Relaxed structures from a DFT study of gaseous TiHCl; name: chlorohydridotitanium

They can include metastable forms and fragments. An ion may have rearranged or come apart. Learned potentials proposed many of the starting structures.

The neutral form of TiHCl (1 Cl, 1 H and 1 Ti atoms, triplet), relaxed in ωB97X-D3(BJ):
3
pbc="F F F"
Ti -0.396 0.204 -0.303
H -0.951 -1.475 -0.336
Cl 1.346 1.271 0.638

The cation of TiHCl (1 Cl, 1 H and 1 Ti atoms, charge +1, doublet), relaxed in ωB97X-D3(BJ):
3
pbc="F F F"
Ti -0.5 0.39 -0.37
H -0.773 -1.241 -0.31
Cl 1.272 0.851 0.68

The anion of TiHCl (1 Cl, 1 H and 1 Ti atoms, charge -1, quartet), relaxed in ωB97X-D3(BJ):
3
pbc="F F F"
Ti -0.358 -0.025 0.251
H -1.173 -1.41 -0.732
Cl 1.531 1.435 0.481
